Relaxed structures: Fm-3m PaAs(100) on P4/nmm PaAs2(001)

1 cell of PaAs(100) on 1 of PaAs2(001), with [01-1] along [100]; the film is strained by −2.0% and −2.0% in the plane and +0.8% along its normal. The learned potential PET-MAD placed the film on the substrate, for up to three pairs of terminations. DFT then relaxed up to 6 Å on each side of the interface, with the rest of the substrate held and the rest of the film rigid, and the same atoms of each slab alone.

The interface (12 As and 8 Pa atoms), relaxed in r2SCAN+rVV10:
20
Lattice="3.9977 0 0 0 3.9977 0 0 0 40.32" pbc="T T F"
As 1.992 0.003 7.404
Pa 3.994 2.005 8.156
As 1.99 1.989 10.394
As 0.004 3.993 10.393
Pa 1.999 0 12.665
As 0 1.999 13.338
As 1.999 0 15.597
Pa 0 1.999 16.27
As 3.992 0.001 18.537
As 2.003 2.004 18.537
Pa 1.998 0.002 20.803
As 0 2.003 21.371
As 1.995 0.008 23.873
Pa 3.993 2.007 24.182
Pa 1.995 0.014 26.88
As 3.996 2.013 27.046
As 1.993 0.018 29.762
Pa 3.996 2.016 29.902
Pa 1.992 3.997 32.516
As 3.986 1.993 32.934

The strained slab of Fm-3m PaAs(100) alone (4 As and 4 Pa atoms), relaxed in r2SCAN+rVV10:
8
Lattice="3.9977 0 0 0 3.9977 0 0 0 22.4" pbc="T T F"
As 1.996 0.028 6.63
Pa 3.994 2.026 7.066
Pa 1.996 0.035 9.679
As 3.996 2.035 9.871
As 1.995 0.04 12.573
Pa 0 2.037 12.713
Pa 1.994 0.021 15.327
As 3.988 2.014 15.745
